Relaxed structures: Pnma Cr3C(010) on Fm-3m TiC(100)

4 cells of Cr3C(010) on 10 of TiC(100), with [001] along [001]; the film is strained by +4.2% and −3.2% in the plane and +0.4% along its normal. The learned potential PET-MAD placed the film on the substrate, for up to three pairs of terminations. DFT then relaxed up to 6 Å on each side of the interface, with the rest of the substrate held and the rest of the film rigid, and the same atoms of each slab alone.

The interface (92 C, 96 Cr and 60 Ti atoms), relaxed in r2SCAN+rVV10:
248
Lattice="3.0589 3.0589 0 -15.2945 15.2945 0 0 0 38.4" pbc="T T F"
C -0.001 3.059 7.032
C 3.058 3.059 7.032
C -3.06 6.118 7.032
C -0.001 6.118 7.032
C -6.119 9.177 7.032
C -3.06 9.177 7.032
C -9.178 12.236 7.032
C -6.119 12.236 7.032
C -12.236 15.295 7.032
C -9.178 15.295 7.032
Ti 1.528 1.53 7.133
Ti -1.531 4.589 7.133
Ti 1.528 4.589 7.133
Ti -4.59 7.648 7.133
Ti -1.531 7.648 7.133
Ti -7.649 10.707 7.133
Ti -4.59 10.707 7.133
Ti -10.708 13.766 7.133
Ti -7.649 13.766 7.133
Ti -10.708 16.825 7.133
Ti -0.001 0.002 9.222
C 1.528 1.529 9.205
Ti -3.06 3.061 9.222
Ti -0.001 3.061 9.222
C -1.531 4.588 9.205
C 1.528 4.588 9.205
Ti -6.119 6.12 9.222
Ti -3.06 6.12 9.222
C -4.59 7.647 9.205
C -1.531 7.647 9.205
Ti -9.178 9.178 9.222
Ti -6.119 9.178 9.222
C -7.649 10.706 9.205
C -4.59 10.706 9.205
Ti -12.237 12.237 9.222
Ti -9.178 12.237 9.222
C -10.708 13.764 9.205
C -7.649 13.764 9.205
Ti -12.237 15.296 9.222
C -10.708 16.823 9.205
Ti -1.531 1.532 11.366
Ti 1.528 1.532 11.366
C 0 3.058 11.358
C 3.059 3.058 11.358
Ti -4.589 4.591 11.366
Ti -1.53 4.591 11.366
C -3.059 6.117 11.358
C 0 6.117 11.358
Ti -7.648 7.649 11.366
Ti -4.589 7.649 11.366
C -6.118 9.176 11.358
C -3.059 9.176 11.358
Ti -10.707 10.708 11.366
Ti -7.648 10.708 11.366
C -9.177 12.235 11.358
C -6.118 12.235 11.358
Ti -13.766 13.767 11.366
Ti -10.707 13.767 11.366
C -12.236 15.294 11.358
C -9.177 15.294 11.358
Ti -0.01 3.051 13.518
C -1.546 4.573 13.524
C 1.524 4.579 13.522
Ti -3.078 6.104 13.518
Ti -0.014 6.105 13.518
C -4.609 7.64 13.55
C -1.552 7.64 13.521
Ti -9.18 9.19 13.508
Ti -6.129 9.177 13.505
Ti -3.072 9.162 13.509
C -10.685 10.724 13.515
C -7.645 10.713 13.538
C -4.597 10.703 13.548
Ti -9.152 12.243 13.506
Ti -12.212 12.259 13.491
C -13.746 13.782 13.536
C -10.684 13.79 13.536
Ti -15.288 15.297 13.508
Ti -12.222 15.316 13.505
C -13.754 16.822 13.546
Ti -1.563 4.543 15.646
Ti -4.648 7.634 15.644
Ti -1.574 7.625 15.65
Ti -4.611 10.701 15.603
Ti -10.67 10.762 15.645
Ti -10.645 13.82 15.559
Ti -13.746 16.816 15.631
C -0.004 3.027 15.707
Ti 1.515 4.562 15.651
C -3.107 6.107 15.688
C -0.042 6.079 15.677
C -9.164 9.179 15.68
C -6.138 9.171 15.744
C -3.121 9.173 15.722
Ti -7.641 10.713 15.656
C -12.184 12.289 15.699
C -9.142 12.301 15.692
Ti -13.698 13.793 15.659
C -15.272 15.284 15.671
C -12.171 15.315 15.735
Ti 3.023 3.047 17.704
Ti -0.109 6.024 17.736
Ti -3.079 6.089 17.742
Ti -6.196 12.287 17.719
Ti -0.016 3.005 17.815
C -1.625 4.505 17.83
C 1.501 4.546 17.842
C -1.579 7.642 17.8
Ti -3.175 9.08 17.793
C -10.584 10.82 17.826
Ti -12.013 12.324 17.759
Ti -9.039 12.364 17.775
Ti -12.093 15.353 17.843
Ti -6.186 9.261 17.852
C -7.675 10.727 18.056
C -13.681 13.885 18.072
C -4.651 7.54 18.24
C -13.669 16.776 18.208
C -4.598 10.681 18.437
C -10.47 14.03 18.635
Cr -1.391 1.421 19.735
Cr -1.977 4.215 19.678
Cr -4.622 4.876 19.673
Cr -6.036 7.61 19.746
Cr -13.924 15.29 19.695
Cr -10.063 15.949 19.704
Cr -8.165 9.102 19.802
Cr -10.19 11.05 19.767
Cr -3.731 7.266 20.236
Cr -7.635 11.287 20.21
Cr -13.013 17.398 20.227
Cr -5.156 9.787 20.343
Cr -9.295 13.54 20.287
Cr -11.66 14.635 20.503
Cr -0.123 3.383 20.581
Cr -1.047 5.974 20.576
Cr 0.346 1.106 21.64
Cr -5.948 6.253 21.619
C -5.129 8.166 21.618
C -6.061 11.114 21.593
C -9.107 11.946 21.563
Cr -11.204 12.49 21.567
C -12.95 15.76 21.613
C 1.556 3.474 21.701
Cr -3.35 5.132 21.729
C -2.194 7.307 21.685
Cr -7.188 8.881 21.723
Cr -9.855 10.031 21.67
Cr -13.813 13.838 21.729
C -10.007 14.904 21.712
Cr -2.124 2.455 21.766
C -1.443 4.331 21.812
Cr -3.829 7.287 22.912
Cr -5.172 9.739 22.939
Cr -7.694 11.093 22.908
Cr -9.12 13.495 22.922
Cr -12.919 17.352 22.917
Cr -0.013 3.427 23.014
Cr -1.35 5.953 23.016
Cr -11.588 14.851 22.975
Cr -0.96 1.298 23.695
Cr -2.318 3.82 23.72
Cr -4.787 5.16 23.666
Cr -6.134 7.607 23.656
Cr -8.631 8.958 23.663
Cr -10.001 11.436 23.66
Cr -12.483 12.752 23.669
Cr -13.834 15.262 23.67
Cr 1.053 2.29 24.951
C -0.978 2.892 24.951
C 2.961 2.981 24.952
Cr -0.215 4.805 24.952
Cr -2.771 6.113 24.951
C -4.802 6.716 24.951
C -0.863 6.805 24.952
Cr -4.039 8.628 24.952
Cr -6.595 9.937 24.951
C -8.626 10.539 24.951
C -4.687 10.629 24.952
Cr -7.862 12.452 24.952
Cr -10.418 13.761 24.951
C -12.449 14.363 24.951
C -8.51 14.452 24.952
Cr -11.686 16.276 24.952
Cr -0.986 1.3 26.238
Cr -2.339 3.801 26.237
Cr -4.809 5.124 26.238
Cr -6.162 7.624 26.237
Cr -8.633 8.948 26.238
Cr -9.986 11.448 26.237
Cr -12.456 12.771 26.238
Cr -13.81 15.272 26.237
Cr -0.039 3.377 26.962
Cr -1.395 5.877 26.961
Cr -3.863 7.201 26.962
Cr -5.218 9.701 26.961
Cr -7.687 11.024 26.962
Cr -9.042 13.524 26.961
Cr -11.51 14.848 26.962
Cr -12.865 17.348 26.961
C 1.552 3.45 28.241
C -1.441 4.276 28.238
C -2.271 7.274 28.241
C -5.265 8.1 28.238
C -6.095 11.098 28.241
C -9.088 11.923 28.238
C -9.919 14.921 28.241
C -12.912 15.747 28.238
Cr 0.378 1.088 28.276
Cr -2.147 2.393 28.265
Cr -3.446 4.911 28.276
Cr -5.97 6.217 28.265
Cr -7.27 8.735 28.276
Cr -9.794 10.041 28.265
Cr -11.093 12.558 28.276
Cr -13.618 13.864 28.265
Cr -0.044 3.39 29.49
Cr -1.386 5.87 29.489
Cr -3.867 7.214 29.49
Cr -5.209 9.694 29.489
Cr -7.691 11.038 29.49
Cr -9.033 13.517 29.489
Cr -11.514 14.861 29.49
Cr -12.857 17.341 29.489
Cr -1.032 1.289 30.346
Cr -2.346 3.796 30.345
Cr -4.856 5.113 30.346
Cr -6.169 7.62 30.345
Cr -8.679 8.937 30.346
Cr -9.993 11.444 30.345
Cr -12.503 12.76 30.346
Cr -13.817 15.267 30.345
Cr 1.046 2.181 31.387
C -0.853 2.947 31.356
Cr -0.184 4.78 31.389
Cr -2.777 6.005 31.387
C -0.947 6.68 31.357
C -4.676 6.771 31.356
Cr -4.008 8.603 31.389
Cr -6.601 9.828 31.387
C -4.771 10.504 31.357
C -8.5 10.595 31.356
Cr -7.831 12.427 31.389
Cr -10.425 13.652 31.387
C -8.594 14.327 31.357
C -12.323 14.418 31.356
Cr -11.655 16.25 31.389
C -12.418 18.151 31.357

The strained slab of Pnma Cr3C(010) alone (32 C and 96 Cr atoms), relaxed in r2SCAN+rVV10:
128
Lattice="3.0589 3.0589 0 -15.2945 15.2945 0 0 0 25.6" pbc="T T F"
Cr -0.815 1.41 7.007
Cr -2.392 3.653 7.007
Cr -4.638 5.233 7.007
Cr -6.215 7.477 7.007
Cr -8.462 9.057 7.007
Cr -10.039 11.3 7.007
Cr -12.285 12.881 7.007
Cr -13.863 15.124 7.007
Cr -0.035 3.512 7.592
Cr -1.433 5.936 7.592
Cr -3.859 7.336 7.592
Cr -5.257 9.759 7.592
Cr -7.682 11.16 7.592
Cr -9.081 13.583 7.592
Cr -11.506 14.983 7.592
Cr -12.904 17.406 7.592
Cr 0.37 1.168 8.781
Cr -2.149 2.473 8.785
Cr -3.454 4.991 8.781
Cr -5.972 6.297 8.785
Cr -7.277 8.815 8.781
Cr -9.796 10.12 8.785
Cr -11.101 12.638 8.781
Cr -13.62 13.944 8.785
C 1.534 3.501 8.874
C -1.424 4.366 8.874
C -2.29 7.324 8.874
C -5.247 8.19 8.874
C -6.113 11.148 8.874
C -9.071 12.013 8.874
C -9.937 14.971 8.874
C -12.894 15.837 8.874
Cr -0.052 3.466 10.126
Cr -1.385 5.953 10.124
Cr -3.876 7.289 10.126
Cr -5.209 9.777 10.124
Cr -7.699 11.113 10.126
Cr -9.033 13.6 10.124
Cr -11.523 14.936 10.126
Cr -12.856 17.424 10.124
Cr -0.984 1.353 10.858
Cr -2.336 3.835 10.86
Cr -4.808 5.176 10.858
Cr -6.159 7.658 10.86
Cr -8.631 9 10.858
Cr -9.983 11.482 10.86
Cr -12.455 12.824 10.858
Cr -13.806 15.306 10.86
Cr 1.053 2.33 12.124
C -0.978 2.933 12.124
C 2.961 3.022 12.126
Cr -0.215 4.845 12.125
Cr -2.77 6.154 12.124
C -4.801 6.756 12.124
C -0.863 6.845 12.126
Cr -4.038 8.669 12.125
Cr -6.594 9.977 12.124
C -8.625 10.58 12.124
C -4.686 10.669 12.126
Cr -7.862 12.492 12.125
Cr -10.418 13.801 12.124
C -12.449 14.404 12.124
C -8.51 14.493 12.126
Cr -11.686 16.316 12.125
Cr -0.985 1.341 13.411
Cr -2.338 3.841 13.411
Cr -4.809 5.165 13.411
Cr -6.162 7.665 13.411
Cr -8.632 8.988 13.411
Cr -9.986 11.488 13.411
Cr -12.456 12.812 13.411
Cr -13.809 15.312 13.411
Cr -0.039 3.418 14.136
Cr -1.394 5.918 14.134
Cr -3.862 7.241 14.136
Cr -5.218 9.741 14.134
Cr -7.686 11.065 14.136
Cr -9.041 13.565 14.134
Cr -11.51 14.889 14.136
Cr -12.865 17.389 14.134
Cr 0.378 1.128 15.45
Cr -2.146 2.434 15.439
C 1.553 3.491 15.414
C -1.44 4.316 15.412
Cr -3.445 4.952 15.45
Cr -5.97 6.258 15.439
C -2.271 7.314 15.414
C -5.264 8.14 15.412
Cr -7.269 8.775 15.45
Cr -9.794 10.081 15.439
C -6.094 11.138 15.414
C -9.088 11.964 15.412
Cr -11.093 12.599 15.45
Cr -13.617 13.905 15.439
C -9.918 14.962 15.414
C -12.911 15.787 15.412
Cr -0.043 3.431 16.663
Cr -1.385 5.91 16.663
Cr -3.867 7.255 16.663
Cr -5.209 9.734 16.663
Cr -7.69 11.078 16.663
Cr -9.032 13.558 16.663
Cr -11.514 14.902 16.663
Cr -12.856 17.381 16.663
Cr -1.031 1.33 17.52
Cr -2.345 3.837 17.518
Cr -4.855 5.154 17.52
Cr -6.169 7.661 17.518
Cr -8.679 8.977 17.52
Cr -9.992 11.484 17.518
Cr -12.502 12.801 17.52
Cr -13.816 15.308 17.518
C 2.877 2.897 18.53
C -0.852 2.988 18.53
C -0.946 6.721 18.53
C -4.676 6.812 18.53
C -4.77 10.544 18.53
C -8.499 10.635 18.53
C -8.594 14.368 18.53
C -12.323 14.459 18.53
Cr 1.047 2.221 18.56
Cr -0.183 4.82 18.562
Cr -2.777 6.045 18.56
Cr -4.007 8.644 18.562
Cr -6.6 9.869 18.56
Cr -7.831 12.467 18.562
Cr -10.424 13.692 18.56
Cr -11.654 16.291 18.562

The interface (92 C, 96 Cr and 60 Ti atoms), relaxed in r2SCAN+rVV10:
248
Lattice="3.0589 3.0589 0 -15.2945 15.2945 0 0 0 38.4" pbc="T T F"
C -0.001 3.059 6.859
C 3.058 3.059 6.859
C -3.06 6.118 6.859
C -0.001 6.118 6.859
C -6.119 9.177 6.859
C -3.06 9.177 6.859
C -9.178 12.236 6.859
C -6.119 12.236 6.859
C -12.236 15.295 6.859
C -9.178 15.295 6.859
Ti 1.528 1.53 6.96
Ti -1.531 4.589 6.96
Ti 1.528 4.589 6.96
Ti -4.59 7.648 6.96
Ti -1.531 7.648 6.96
Ti -7.649 10.707 6.96
Ti -4.59 10.707 6.96
Ti -10.708 13.766 6.96
Ti -7.649 13.766 6.96
Ti -10.708 16.825 6.96
Ti -0.001 0.002 9.049
C 1.528 1.529 9.032
Ti -3.06 3.061 9.049
Ti -0.001 3.061 9.049
C -1.531 4.588 9.032
C 1.528 4.588 9.032
Ti -6.119 6.12 9.049
Ti -3.06 6.12 9.049
C -4.59 7.647 9.032
C -1.531 7.647 9.032
Ti -9.178 9.178 9.049
Ti -6.119 9.178 9.049
C -7.649 10.706 9.032
C -4.59 10.706 9.032
Ti -12.237 12.237 9.049
Ti -9.178 12.237 9.049
C -10.708 13.764 9.032
C -7.649 13.764 9.032
Ti -12.237 15.296 9.049
C -10.708 16.823 9.032
Ti -1.531 1.532 11.193
Ti 1.528 1.532 11.193
C 0 3.058 11.186
C 3.059 3.058 11.186
Ti -4.589 4.591 11.193
Ti -1.53 4.591 11.193
C -3.059 6.117 11.186
C 0 6.117 11.186
Ti -7.648 7.649 11.193
Ti -4.589 7.649 11.193
C -6.118 9.176 11.186
C -3.059 9.176 11.186
Ti -10.707 10.708 11.193
Ti -7.648 10.708 11.193
C -9.177 12.235 11.186
C -6.118 12.235 11.186
Ti -13.766 13.767 11.193
Ti -10.707 13.767 11.193
C -12.236 15.294 11.186
C -9.177 15.294 11.186
Ti 0.002 3.051 13.332
Ti -0.008 6.117 13.344
Ti -12.231 12.24 13.313
Ti -9.172 12.233 13.334
Ti -6.119 12.235 13.349
C -7.654 13.769 13.336
Ti -15.291 15.292 13.331
Ti -12.24 15.309 13.32
C -1.53 4.583 13.354
C 1.531 4.575 13.36
Ti -3.062 6.116 13.36
C -4.588 7.645 13.379
C -1.531 7.643 13.368
Ti -6.118 9.175 13.363
Ti -3.061 9.175 13.368
C -7.649 10.708 13.358
C -4.589 10.705 13.374
C -13.765 13.775 13.364
C -10.708 13.778 13.355
C -13.754 16.823 13.351
Ti 1.531 4.548 15.44
Ti -13.748 13.776 15.425
Ti -10.716 13.806 15.398
C 0.001 3.021 15.488
Ti -1.507 4.554 15.484
C 0.021 6.087 15.502
Ti -4.583 7.645 15.522
Ti -1.524 7.626 15.507
C -9.191 9.192 15.527
Ti -7.657 10.718 15.482
Ti -4.601 10.707 15.511
C -12.251 12.276 15.496
C -9.213 12.259 15.478
Ti -7.68 13.786 15.468
C -15.267 15.292 15.522
Ti -13.744 16.82 15.491
C -6.114 6.119 15.573
C -3.053 6.094 15.557
C -6.133 9.179 15.564
C -12.213 15.303 15.571
Ti -9.258 12.201 17.526
Ti -2.996 3.012 17.561
Ti -0.027 2.956 17.551
Ti -3.028 6.016 17.625
Ti -6.072 6.144 17.649
Ti -6.198 9.184 17.64
Ti -9.224 9.261 17.575
Ti -12.179 12.348 17.564
C -7.734 13.798 17.627
Ti -15.234 15.312 17.605
C -1.453 4.506 17.75
C -1.495 7.569 17.721
C -7.699 10.781 17.704
Ti -12.286 15.365 17.696
C 1.569 1.575 17.759
C -4.558 7.649 17.753
C -4.642 10.73 17.751
C 1.495 4.469 17.913
C -13.747 13.791 18.233
C -10.574 13.775 18.249
Cr -8.697 13.809 19.406
Cr 1.737 2.903 19.582
Cr -0.213 4.476 19.562
Cr -1.444 7.107 19.587
Cr -4.22 7.82 19.601
Cr -4.967 10.553 19.611
Cr -7.68 11.29 19.577
Cr -10.682 15.315 19.593
Cr -11.032 12.947 20.178
Cr -13.427 14.71 20.207
Cr 0.241 1.678 20.512
Cr -9.633 10.599 20.543
Cr -2.264 3.369 20.572
Cr -3.512 5.779 20.7
Cr -6.024 6.934 20.704
Cr -7.216 9.373 20.694
C 1.385 4.454 20.848
C -1.554 5.246 20.829
C -9.119 12.53 20.821
C -2.444 8.059 20.933
C -5.273 8.886 20.918
C -6.113 11.741 20.889
C -13.118 16.564 20.868
C -12.867 12.993 21.047
Cr -9.243 14.306 21.887
Cr -11.599 15.868 21.911
Cr 2.251 2.896 21.965
Cr -0.162 4.263 22.034
Cr -1.444 6.749 22.109
Cr -5.263 10.456 22.149
Cr -7.747 11.793 22.084
Cr -3.966 8.007 22.155
Cr -10.081 12.12 22.634
Cr -1.044 2.159 22.695
Cr -2.417 4.611 22.737
Cr -8.678 9.701 22.746
Cr -12.389 13.684 22.721
Cr -13.948 16.001 22.694
Cr -4.899 5.938 22.794
Cr -6.238 8.374 22.793
C -0.191 0.734 24.019
Cr 0.993 3.018 24.001
C -1.039 3.705 24.035
Cr -0.262 5.579 24.039
C -8.723 11.327 24.018
C -11.635 12.214 23.991
Cr -7.93 13.227 23.98
Cr -10.457 14.503 23.966
C -12.511 15.205 24.04
Cr -11.715 17.056 23.98
C -3.993 4.552 24.058
Cr -2.822 6.855 24.061
C -4.857 7.518 24.082
C -7.831 8.361 24.074
Cr -4.093 9.397 24.079
Cr -6.669 10.676 24.052
Cr -1.057 2.104 25.307
Cr -2.41 4.604 25.307
Cr -4.881 5.928 25.307
Cr -6.234 8.428 25.307
Cr -8.704 9.751 25.307
Cr -10.058 12.252 25.307
Cr -12.528 13.575 25.307
Cr -13.881 16.075 25.307
Cr 2.357 2.857 26.03
Cr -0.111 4.181 26.032
Cr -1.466 6.681 26.03
Cr -3.935 8.005 26.032
Cr -5.29 10.505 26.03
Cr -7.758 11.828 26.032
Cr -9.113 14.328 26.03
Cr -11.582 15.652 26.032
Cr 0.319 1.908 27.306
Cr -2.239 3.182 27.295
C 1.468 4.215 27.329
C -1.478 5.088 27.323
Cr -3.505 5.731 27.306
Cr -6.063 7.006 27.295
C -2.355 8.039 27.329
C -5.301 8.911 27.323
Cr -7.329 9.555 27.306
Cr -9.887 10.829 27.295
C -6.179 11.863 27.329
C -9.125 12.735 27.323
Cr -11.152 13.379 27.306
Cr -13.71 14.653 27.295
C -10.002 15.686 27.329
C -12.949 16.558 27.323
Cr 2.392 2.869 28.602
Cr -0.138 4.168 28.608
Cr -1.431 6.693 28.602
Cr -3.962 7.991 28.608
Cr -5.255 10.516 28.602
Cr -7.786 11.815 28.608
Cr -9.079 14.34 28.602
Cr -11.609 15.639 28.608
Cr -1.114 2.084 29.332
Cr -2.406 4.616 29.334
Cr -4.938 5.908 29.332
Cr -6.229 8.44 29.334
Cr -8.761 9.731 29.332
Cr -10.053 12.263 29.334
Cr -12.585 13.555 29.332
Cr -13.877 16.087 29.334
C -0.206 0.647 30.543
C -4.029 4.471 30.543
C -7.853 8.295 30.543
C -11.677 12.118 30.543
C -0.999 3.7 30.562
C -4.822 7.523 30.562
C -8.646 11.347 30.562
C -12.469 15.17 30.562
Cr 0.967 3.067 30.677
Cr -0.326 5.584 30.682
Cr -2.857 6.89 30.677
Cr -4.15 9.407 30.682
Cr -6.681 10.714 30.677
Cr -7.974 13.231 30.682
Cr -10.504 14.538 30.677
Cr -11.797 17.055 30.682
Cr -1.178 2.05 31.59
Cr -2.406 4.73 31.584
Cr -5.002 5.873 31.59
Cr -6.229 8.553 31.584
Cr -8.825 9.697 31.59
Cr -10.053 12.377 31.584
Cr -12.649 13.521 31.59
Cr -13.877 16.201 31.584

The strained slab of Pnma Cr3C(010) alone (32 C and 96 Cr atoms), relaxed in r2SCAN+rVV10:
128
Lattice="3.0589 3.0589 0 -15.2945 15.2945 0 0 0 25.6" pbc="T T F"
Cr -3.732 7.941 6.849
Cr 2.497 2.725 6.853
Cr 0.082 4.134 6.852
Cr -1.329 6.557 6.853
Cr -5.162 10.377 6.853
Cr -7.562 11.773 6.852
Cr -8.978 14.195 6.853
Cr -11.39 15.605 6.852
Cr 0.476 1.779 7.803
Cr -2.028 3.095 7.803
Cr -3.349 5.598 7.803
Cr -5.857 6.917 7.803
Cr -7.168 9.418 7.803
Cr -9.675 10.742 7.802
Cr -10.992 13.248 7.804
Cr -13.496 14.565 7.802
C 1.679 4.221 7.918
C -1.416 4.951 7.915
C -2.146 8.047 7.927
C -5.23 8.77 7.912
C -5.968 11.872 7.923
C -9.059 12.596 7.918
C -9.79 15.692 7.918
C -12.887 16.421 7.92
Cr 2.528 2.754 9.161
Cr 0.052 4.106 9.163
Cr -1.296 6.576 9.162
Cr -3.773 7.924 9.165
Cr -5.124 10.398 9.162
Cr -7.595 11.749 9.164
Cr -8.944 14.224 9.161
Cr -11.417 15.577 9.164
Cr -0.878 1.976 9.858
Cr -2.226 4.45 9.859
Cr -4.702 5.798 9.86
Cr -6.05 8.273 9.858
Cr -8.523 9.622 9.858
Cr -9.873 12.097 9.859
Cr -12.347 13.447 9.858
Cr -13.696 15.921 9.859
C -0.002 0.605 11.163
Cr 1.161 2.903 11.171
C -0.862 3.574 11.166
C -3.825 4.428 11.164
Cr -0.092 5.467 11.179
Cr -2.663 6.727 11.172
C -4.686 7.398 11.167
C -7.649 8.251 11.163
Cr -3.915 9.29 11.179
Cr -6.487 10.552 11.172
C -8.51 11.221 11.166
C -11.473 12.075 11.163
Cr -7.737 13.114 11.178
Cr -10.31 14.375 11.171
C -12.333 15.045 11.166
Cr -11.562 16.938 11.179
Cr -0.881 1.977 12.441
Cr -2.235 4.477 12.441
Cr -4.705 5.801 12.441
Cr -6.058 8.301 12.441
Cr -8.529 9.624 12.441
Cr -9.882 12.124 12.441
Cr -12.352 13.448 12.441
Cr -13.705 15.948 12.441
Cr 2.533 2.73 13.165
Cr 0.065 4.054 13.166
Cr -1.29 6.554 13.165
Cr -3.759 7.878 13.166
Cr -5.114 10.377 13.165
Cr -7.582 11.701 13.166
Cr -8.938 14.201 13.165
Cr -11.406 15.525 13.166
Cr 0.494 1.781 14.44
Cr -2.063 3.055 14.43
Cr -3.329 5.604 14.44
Cr -5.887 6.879 14.43
Cr -7.153 9.428 14.44
Cr -9.711 10.702 14.43
Cr -10.976 13.252 14.44
Cr -13.534 14.526 14.43
C 1.644 4.088 14.463
C -1.302 4.96 14.458
C -2.179 7.912 14.463
C -5.125 8.784 14.458
C -6.003 11.736 14.463
C -8.949 12.608 14.458
C -9.826 15.559 14.463
C -12.773 16.431 14.458
Cr 2.568 2.742 15.736
Cr 0.038 4.041 15.742
Cr -1.255 6.566 15.736
Cr -3.786 7.864 15.742
Cr -5.079 10.389 15.736
Cr -7.61 11.688 15.742
Cr -8.903 14.213 15.736
Cr -11.433 15.512 15.742
Cr -0.938 1.957 16.467
Cr -2.23 4.489 16.468
Cr -4.762 5.781 16.467
Cr -6.053 8.312 16.468
Cr -8.585 9.604 16.467
Cr -9.877 12.136 16.468
Cr -12.409 13.428 16.467
Cr -13.701 15.96 16.468
C -0.03 0.52 17.677
C -0.823 3.572 17.697
C -3.853 4.344 17.677
C -4.646 7.396 17.697
C -7.677 8.168 17.677
C -8.47 11.22 17.697
C -11.501 11.991 17.677
C -12.294 15.043 17.697
Cr 1.143 2.94 17.812
Cr -0.15 5.457 17.817
Cr -2.681 6.763 17.812
Cr -3.974 9.28 17.817
Cr -6.505 10.587 17.812
Cr -7.798 13.104 17.817
Cr -10.328 14.411 17.812
Cr -11.621 16.927 17.817
Cr -1.002 1.923 18.724
Cr -2.23 4.603 18.718
Cr -4.826 5.746 18.724
Cr -6.054 8.426 18.718
Cr -8.649 9.57 18.724
Cr -9.877 12.25 18.718
Cr -12.473 13.393 18.724
Cr -13.701 16.073 18.718
